Relaxed structures: P-3m1 CaCd2Sb2(10-11) on Fm-3m MgO(100)

2 cells of CaCd2Sb2(10-11) on 9 of MgO(100), with [2-1-1-3] along [011]; the film is strained by +2.1% and −3.7% in the plane and +0.9% along its normal. The learned potential PET-MAD placed the film on the substrate, for up to three pairs of terminations. DFT then relaxed up to 6 Å on each side of the interface, with the rest of the substrate held and the rest of the film rigid, and the same atoms of each slab alone.

The interface (14 Ca, 28 Cd, 81 Mg, 81 O and 28 Sb atoms), relaxed in r2SCAN+rVV10:
232
Lattice="-8.8772 0 0 -2.9591 -8.8772 0 0 0 56" pbc="T T F"
O -10.359 -7.398 6.779
O -7.4 -7.398 6.779
O -4.441 -7.398 6.779
Mg -8.88 -5.918 6.795
Mg -5.921 -5.918 6.795
Mg -2.962 -5.918 6.795
O -7.4 -4.439 6.779
O -4.441 -4.439 6.779
O -1.482 -4.439 6.779
Mg -8.88 -2.959 6.795
Mg -5.921 -2.959 6.795
Mg -2.962 -2.959 6.795
O -7.4 -1.48 6.779
O -4.441 -1.48 6.779
O -1.482 -1.48 6.779
Mg -5.921 0 6.795
Mg -2.962 0 6.795
Mg -0.003 0 6.795
Mg -10.359 -7.398 8.883
Mg -7.4 -7.398 8.883
Mg -4.441 -7.398 8.883
O -8.88 -5.919 8.901
O -5.921 -5.919 8.901
O -2.962 -5.919 8.901
Mg -7.4 -4.439 8.883
Mg -4.441 -4.439 8.883
Mg -1.482 -4.439 8.883
O -8.88 -2.96 8.901
O -5.921 -2.96 8.901
O -2.962 -2.96 8.901
Mg -7.4 -1.48 8.883
Mg -4.441 -1.48 8.883
Mg -1.482 -1.48 8.883
O -5.921 -0.001 8.901
O -2.962 -0.001 8.901
O -0.003 -0.001 8.901
O -10.358 -7.398 10.995
O -7.4 -7.398 10.995
O -4.44 -7.398 10.995
Mg -8.879 -5.918 10.977
Mg -5.92 -5.918 10.977
Mg -2.961 -5.918 10.977
O -7.4 -4.439 10.995
O -4.44 -4.439 10.995
O -1.481 -4.439 10.995
Mg -8.879 -2.959 10.977
Mg -5.92 -2.959 10.977
Mg -2.961 -2.959 10.977
O -7.4 -1.48 10.995
O -4.44 -1.48 10.995
O -1.481 -1.48 10.995
Mg -5.92 0 10.977
Mg -2.961 0 10.977
Mg -0.002 0 10.977
Mg -10.357 -7.398 13.077
Mg -7.398 -7.398 13.077
Mg -4.439 -7.398 13.077
O -8.877 -5.918 13.077
O -5.918 -5.918 13.077
O -2.959 -5.918 13.077
Mg -7.398 -4.439 13.077
Mg -4.439 -4.439 13.077
Mg -1.48 -4.439 13.077
O -8.877 -2.959 13.077
O -5.918 -2.959 13.077
O -2.959 -2.959 13.077
Mg -7.398 -1.48 13.077
Mg -4.439 -1.48 13.077
Mg -1.48 -1.48 13.077
O -5.918 0 13.077
O -2.959 0 13.077
O 0 0 13.077
O -10.357 -7.398 15.17
O -7.398 -7.398 15.17
O -4.439 -7.398 15.17
Mg -8.877 -5.918 15.17
Mg -5.918 -5.918 15.17
Mg -2.959 -5.918 15.17
O -7.398 -4.439 15.17
O -4.439 -4.439 15.17
O -1.48 -4.439 15.17
Mg -8.877 -2.959 15.17
Mg -5.918 -2.959 15.17
Mg -2.959 -2.959 15.17
O -7.398 -1.48 15.17
O -4.439 -1.48 15.17
O -1.48 -1.48 15.17
Mg -5.918 0 15.17
Mg -2.959 0 15.17
Mg 0 0 15.17
Mg -10.357 -7.398 17.262
Mg -7.398 -7.398 17.262
Mg -4.439 -7.398 17.262
O -8.877 -5.918 17.262
O -5.918 -5.918 17.262
O -2.959 -5.918 17.262
Mg -7.398 -4.439 17.262
Mg -4.439 -4.439 17.262
Mg -1.48 -4.439 17.262
O -8.877 -2.959 17.262
O -5.918 -2.959 17.262
O -2.959 -2.959 17.262
Mg -7.398 -1.48 17.262
Mg -4.439 -1.48 17.262
Mg -1.48 -1.48 17.262
O -5.918 0 17.262
O -2.959 0 17.262
O 0 0 17.262
Mg -8.879 -8.875 19.359
Mg -5.92 -8.874 19.359
Mg -2.958 -8.874 19.362
O -10.359 -7.395 19.364
O -7.397 -7.394 19.361
O -4.44 -7.394 19.363
Mg -8.877 -5.918 19.363
Mg -5.92 -5.915 19.363
Mg -2.961 -5.918 19.364
O -7.397 -4.441 19.364
O -4.441 -4.443 19.364
O -1.481 -4.442 19.361
Mg -8.876 -2.96 19.36
Mg -5.92 -2.962 19.365
Mg -2.962 -2.962 19.358
O -7.399 -1.478 19.361
O -4.44 -1.479 19.359
O -1.479 -1.476 19.358
O -8.871 -2.957 21.447
O -2.965 -2.964 21.435
Mg -1.481 -1.474 21.447
O -5.921 0 21.443
O -5.911 -8.862 21.455
O -2.967 -8.86 21.47
Mg -10.359 -7.397 21.473
Mg -7.399 -7.393 21.463
Mg -4.441 -7.391 21.458
O -8.878 -5.915 21.466
O -5.917 -5.92 21.486
O -2.968 -5.931 21.485
Mg -10.354 -4.44 21.459
Mg -7.399 -4.432 21.478
Mg -4.449 -4.44 21.479
O -5.925 -2.966 21.468
Mg -7.394 -1.484 21.463
Mg -4.445 -1.486 21.454
O -7.403 -7.406 23.542
O -10.347 -4.42 23.541
Mg -2.961 -2.958 23.497
Mg -8.891 -2.938 23.531
O -4.431 -1.48 23.549
O -1.496 -1.474 23.51
Mg -5.904 -0.012 23.512
Mg -2.989 -0.025 23.543
O -10.352 -7.419 23.611
Mg -8.883 -5.927 23.574
Mg -5.957 -5.894 23.594
Mg -2.934 -5.881 23.597
O -4.444 -4.438 23.578
Mg -5.91 -2.944 23.624
O -7.391 -1.476 23.558
Mg -8.861 -0.034 23.564
O -4.449 -7.396 23.734
O -7.423 -4.424 23.656
Cd -4.431 -7.379 26.131
Sb -0.734 -1.173 26.719
Sb -2.289 -5.582 26.768
Cd -2.936 -2.905 26.761
Sb -6.987 -6.773 27.165
Ca -8.342 -3.998 27.195
Ca -9.872 -8.347 27.257
Sb -5.595 -2.307 27.255
Cd -5.004 -4.976 28.243
Cd -3.557 -0.435 28.272
Cd -1.992 -5.636 29.609
Cd -0.468 -1.16 29.552
Sb -8.687 -3.849 30.338
Sb -10.135 -8.284 30.367
Ca -7.303 -6.669 30.629
Ca -5.847 -2.251 30.624
Sb -2.995 -0.638 31.045
Sb -4.499 -5.073 31.062
Cd -3.815 -7.747 31.77
Cd -2.336 -3.308 31.77
Cd -9.777 -8.372 33.173
Cd -8.297 -3.933 33.173
Sb -7.631 -6.604 33.91
Sb -6.151 -2.165 33.91
Ca -4.784 -4.974 34.269
Ca -3.304 -0.535 34.269
Sb -3.417 -7.784 34.629
Sb -1.937 -3.345 34.629
Cd -10.152 -6.019 35.367
Cd -8.672 -1.58 35.367
Cd -7.236 -6.644 36.769
Cd -5.756 -2.205 36.769
Sb -5.09 -4.876 37.507
Sb -3.611 -0.437 37.507
Ca -3.723 -7.684 37.865
Ca -2.243 -3.246 37.865
Sb -9.753 -6.056 38.225
Sb -8.273 -1.617 38.225
Cd -9.09 -8.729 38.963
Cd -7.611 -4.29 38.963
Cd -4.695 -4.915 40.365
Cd -3.216 -0.477 40.365
Sb -4.029 -7.586 41.103
Sb -2.549 -3.148 41.103
Ca -10.059 -5.956 41.461
Ca -8.579 -1.517 41.461
Sb -8.691 -8.766 41.821
Sb -7.212 -4.328 41.821
Cd -6.55 -7.001 42.559
Cd -5.07 -2.562 42.559
Cd -3.634 -7.626 43.961
Cd -2.154 -3.187 43.961
Sb -10.365 -5.858 44.699
Sb -8.886 -1.419 44.699
Ca -9.013 -8.705 45.097
Ca -7.534 -4.266 45.097
Sb -6.141 -7.105 45.391
Sb -4.661 -2.666 45.391
Cd -3.997 -5.321 46.272
Cd -2.517 -0.882 46.272
Cd -9.834 -6.024 47.46
Cd -8.355 -1.586 47.46
Sb -9.282 -8.631 48.447
Sb -7.802 -4.193 48.447
Ca -6.466 -7.008 48.513
Ca -4.987 -2.57 48.513
Sb -3.702 -5.363 49.135
Sb -2.223 -0.925 49.135
Cd -2.995 -8.046 49.287
Cd -1.515 -3.607 49.287

The strained slab of P-3m1 CaCd2Sb2(10-11) alone (14 Ca, 28 Cd and 28 Sb atoms), relaxed in r2SCAN+rVV10:
70
Lattice="-8.8772 0 0 -2.9591 -8.8772 0 0 0 35.84" pbc="T T F"
Cd -4.461 -7.339 6.592
Sb -2.27 -5.581 6.643
Cd -2.981 -2.9 6.592
Sb -0.79 -1.142 6.642
Ca -9.881 -8.367 7.297
Sb -7.069 -6.738 7.319
Ca -8.402 -3.929 7.297
Sb -5.59 -2.3 7.319
Cd -5.048 -4.903 8.327
Cd -3.569 -0.464 8.327
Cd -2.015 -5.598 9.526
Cd -0.536 -1.16 9.525
Sb -10.213 -8.26 10.391
Sb -8.734 -3.821 10.391
Ca -7.35 -6.66 10.682
Ca -5.87 -2.221 10.682
Sb -4.502 -5.066 11.101
Sb -3.023 -0.628 11.101
Cd -3.852 -7.738 11.817
Cd -2.373 -3.3 11.817
Cd -9.814 -8.363 13.22
Cd -8.334 -3.925 13.22
Sb -7.668 -6.595 13.957
Sb -6.189 -2.157 13.957
Ca -4.821 -4.965 14.315
Ca -3.341 -0.527 14.315
Sb -3.454 -7.776 14.676
Sb -1.974 -3.337 14.676
Cd -10.189 -6.01 15.413
Cd -8.709 -1.572 15.413
Cd -7.273 -6.635 16.816
Cd -5.793 -2.197 16.816
Sb -5.127 -4.867 17.553
Sb -3.648 -0.429 17.553
Ca -3.76 -7.676 17.911
Ca -2.28 -3.237 17.911
Sb -9.79 -6.047 18.272
Sb -8.31 -1.609 18.272
Cd -9.127 -8.721 19.009
Cd -7.648 -4.282 19.009
Cd -4.732 -4.907 20.412
Cd -3.253 -0.469 20.412
Sb -4.066 -7.578 21.149
Sb -2.586 -3.139 21.149
Ca -10.096 -5.948 21.508
Ca -8.616 -1.509 21.508
Sb -8.729 -8.758 21.868
Sb -7.249 -4.319 21.868
Cd -6.587 -6.993 22.606
Cd -5.107 -2.554 22.606
Cd -3.671 -7.618 24.008
Cd -2.191 -3.179 24.008
Sb -10.402 -5.85 24.745
Sb -8.923 -1.411 24.745
Ca -9.05 -8.697 25.144
Ca -7.571 -4.258 25.144
Sb -6.178 -7.096 25.438
Sb -4.699 -2.658 25.438
Cd -4.034 -5.312 26.319
Cd -2.554 -0.874 26.319
Cd -9.871 -6.016 27.507
Cd -8.392 -1.578 27.507
Sb -9.319 -8.623 28.494
Sb -7.839 -4.184 28.494
Ca -6.503 -7 28.56
Ca -5.024 -2.561 28.56
Sb -3.739 -5.355 29.181
Sb -2.26 -0.916 29.181
Cd -3.032 -8.037 29.334
Cd -1.552 -3.599 29.334
